Relaxed structures: Pmn21 Ag3PS4(100) on P42/mnm SnO2(110)

1 cell of Ag3PS4(100) on 2 of SnO2(110), with [001] along [001]; the film is strained by −1.2% and −2.0% in the plane and +2.1% along its normal. The learned potential PET-MAD placed the film on the substrate, for up to three pairs of terminations. DFT then relaxed up to 6 Å on each side of the interface, with the rest of the substrate held and the rest of the film rigid, and the same atoms of each slab alone.

The interface (18 Ag, 48 O, 6 P, 24 S and 24 Sn atoms), relaxed in r2SCAN+rVV10:
120
Lattice="6.4097 0 0 0 6.7203 0 0 0 56" pbc="T T F"
O 3.204 0 6.505
O 6.409 0 6.505
O 1.602 2.111 7.678
O 4.807 2.111 7.678
O 1.602 4.6 7.675
O 4.806 4.6 7.675
Sn 1.602 6.716 7.67
Sn 4.807 6.716 7.67
Sn 3.204 3.356 7.94
Sn 6.409 3.356 7.94
O 0.001 6.716 9.118
O 3.206 6.716 9.118
O -0.001 3.359 9.934
O 3.204 3.359 9.934
O 1.603 1.313 11.211
O 4.807 1.313 11.211
O 1.602 5.403 11.212
O 4.807 5.403 11.212
Sn 0 6.718 11.164
Sn 3.205 6.718 11.164
Sn 1.602 3.358 11.253
Sn 4.807 3.358 11.253
O 0 3.36 12.51
O 3.205 3.36 12.51
O 0 0 13.258
O 3.205 0 13.258
Sn 1.602 0 14.564
Sn 4.807 0 14.564
O 1.602 2.054 14.564
O 4.807 2.054 14.564
Sn 0 3.36 14.564
Sn 3.205 3.36 14.564
O 1.602 4.666 14.564
O 4.807 4.666 14.564
O 0 0 15.87
O 3.205 0 15.87
O 0 3.36 16.618
O 3.205 3.36 16.618
Sn 0 0 17.924
Sn 3.205 0 17.924
O 1.602 1.306 17.924
O 4.807 1.306 17.924
Sn 1.602 3.36 17.924
Sn 4.807 3.36 17.924
O 1.602 5.414 17.924
O 4.807 5.414 17.924
O 0 3.36 19.23
O 3.205 3.36 19.23
O 0 0 19.978
O 3.205 0 19.978
Sn 1.593 0.006 21.268
Sn 4.815 0.007 21.268
O 1.601 2.055 21.264
O 4.805 2.054 21.255
Sn 3.205 3.359 21.295
Sn 6.407 3.366 21.289
O 1.607 4.677 21.287
O 4.799 4.679 21.281
O 3.204 0.044 22.553
O 6.407 0.016 22.62
O 3.208 3.319 23.348
O 6.397 3.345 23.308
Sn 3.202 0.041 24.547
Sn 1.593 3.358 24.668
Sn 4.801 3.379 24.721
O 1.657 5.45 24.66
O 4.751 5.459 24.672
Sn 6.409 6.708 24.689
O 1.607 1.282 24.762
O 4.787 1.291 24.766
O 0.005 3.452 25.878
O 3.19 3.38 25.989
S 6.199 6.212 27.224
Ag 1.957 4.486 27.606
S 2.937 0.33 27.928
Ag 4.14 2.595 28.354
P 0.943 0.641 28.489
S 0.341 2.569 28.529
Ag 4.364 0.059 30.074
Ag 1.354 4.029 30.33
S 0.521 6.442 30.294
S 3.832 4.199 30.483
S 3.632 1.308 32.157
P 4.403 3.219 32.218
S 0.03 3.224 32.291
Ag 1.115 0.955 32.438
S 3.766 4.204 33.932
Ag 4.574 6.653 34.001
Ag 1.371 3.781 34.365
S 0.565 6.23 34.428
P 1.183 0.535 36.106
S 3.221 0.562 36.107
S 0.315 2.397 36.11
Ag 4.17 2.911 36.11
S 0.569 6.23 37.787
Ag 1.373 3.779 37.856
Ag 4.578 6.652 38.214
S 3.769 4.205 38.288
Ag 0.954 0.809 39.965
S 3.521 1.316 39.962
S 0.016 3.158 39.967
P 4.387 3.178 39.967
S 3.766 4.204 41.644
Ag 4.574 6.653 41.713
Ag 1.371 3.781 42.077
S 0.565 6.23 42.141
P 1.183 0.535 43.819
S 3.221 0.562 43.82
S 0.315 2.397 43.823
Ag 4.17 2.911 43.823
S 0.5 6.157 45.44
Ag 1.107 3.704 45.887
S 3.636 4.124 46.041
Ag 4.507 6.546 45.971
Ag 0.631 1.192 47.109
S 3.277 1.314 47.546
P 4.16 3.18 47.825
S 6.187 3.217 48.123
Ag 3.608 6.157 48.874
S 3.252 3.926 49.473

The strained slab of Pmn21 Ag3PS4(100) alone (18 Ag, 6 P and 24 S atoms), relaxed in r2SCAN+rVV10:
48
Lattice="6.4097 0 0 0 6.7203 0 0 0 36" pbc="T T F"
S 0.069 6.551 6.586
Ag 0.473 4.311 7.145
S 3.042 0.529 7.878
P 1.016 0.572 8.208
S 0.132 2.443 8.495
Ag 3.903 2.549 8.923
S 0.523 6.358 10.011
Ag 4.407 0.006 10.06
Ag 1.341 3.925 10.066
S 3.744 4.312 10.603
S 3.612 1.333 12.142
Ag 1.034 0.847 12.221
S 0.055 3.211 12.221
P 4.426 3.224 12.238
S 3.792 4.241 13.909
Ag 4.6 6.69 13.978
Ag 1.397 3.819 14.342
S 0.591 6.267 14.405
P 1.21 0.573 16.084
S 3.248 0.6 16.085
S 0.341 2.434 16.088
Ag 4.196 2.948 16.088
Ag 1.4 3.816 17.833
S 0.595 6.267 17.765
Ag 4.604 6.689 18.192
S 3.795 4.242 18.266
Ag 0.98 0.846 19.942
S 3.547 1.354 19.94
S 0.042 3.195 19.944
P 4.413 3.215 19.945
S 3.792 4.241 21.622
Ag 4.6 6.69 21.691
Ag 1.397 3.819 22.055
S 0.591 6.267 22.118
P 1.21 0.573 23.797
S 3.248 0.6 23.797
S 0.341 2.434 23.8
Ag 4.196 2.948 23.8
S 0.526 6.195 25.418
Ag 1.134 3.742 25.864
Ag 4.533 6.584 25.948
S 3.662 4.161 26.019
Ag 0.657 1.229 27.087
S 3.303 1.352 27.523
P 4.186 3.217 27.802
S 6.213 3.255 28.101
Ag 3.634 6.195 28.852
S 3.278 3.963 29.45
